Relaxed structures from a DFT study of these cases:
- cleavage on the (110) plane of TiO2 (P42/mnm); rutile-type structure
- the (110) surface of TiO2 (P42/mnm); rutile-type structure, cut between atomic planes 0.71 Å apart, with O outermost on both sides

They can include metastable forms, forms that only their symmetry keeps from distorting, and reference structures, such as a clean host or a free molecule. Many lattices were held, and may come from another functional. Learned potentials proposed many of the starting structures, and made any amorphous part.

A slab (20 O and 10 Ti atoms), relaxed in r2SCAN with the first 8 atoms held:
30
Lattice="2.9528 0 0 0 6.5009 0 0 0 28" pbc="T T F"
O 0 3.25 12.04
O 0 0 12.751
Ti 1.476 0 14.021
O 1.476 1.981 14.021
Ti 0 3.25 14.021
O 1.476 4.52 14.021
O 0 0 15.29
O 0 3.25 16.001
O 0 0 6.262
Ti 1.476 0 7.325
O 1.476 2.034 7.366
O 1.476 4.467 7.366
Ti 0 3.25 7.685
O 0 0 8.805
O 0 3.25 9.491
Ti 0 0 10.665
O 1.476 1.303 10.764
Ti 1.476 3.25 10.849
O 1.476 5.198 10.764
Ti 1.476 3.25 17.192
O 1.476 1.303 17.277
O 1.476 5.198 17.277
Ti 0 0 17.377
O 0 3.25 18.55
O 0 0 19.236
Ti 0 3.25 20.356
Ti 1.476 0 20.716
O 1.476 2.034 20.675
O 1.476 4.467 20.675
O 0 0 21.779

A slab (20 O and 10 Ti atoms), relaxed in r2SCAN with the first 8 atoms held:
30
Lattice="2.9528 0 0 0 6.5009 0 0 0 28" pbc="T T F"
O 2.952 3.251 12.04
O 2.952 0.001 12.752
Ti 1.476 0.001 14.021
O 1.476 1.982 14.021
Ti 2.952 3.251 14.021
O 1.476 4.521 14.021
O 2.952 0.001 15.291
O 2.952 3.251 16.002
O 2.946 0.007 6.264
Ti 1.464 0.01 7.326
O 1.472 2.043 7.366
O 1.471 4.476 7.373
Ti 2.949 3.26 7.689
O 0.001 0.006 8.807
O 2.951 3.25 9.495
Ti 2.948 6.427 10.665
O 1.476 1.3 10.77
O 1.475 5.203 10.76
Ti 1.476 3.157 10.851
Ti 1.475 3.345 17.191
O 1.477 1.299 17.283
O 1.476 5.202 17.272
Ti 0.004 0.075 17.378
O 0 3.253 18.548
O 2.951 6.496 19.236
Ti 0.002 3.243 20.353
O 1.48 2.027 20.67
O 1.479 4.46 20.676
Ti 1.487 6.492 20.717
O 0.005 6.496 21.779
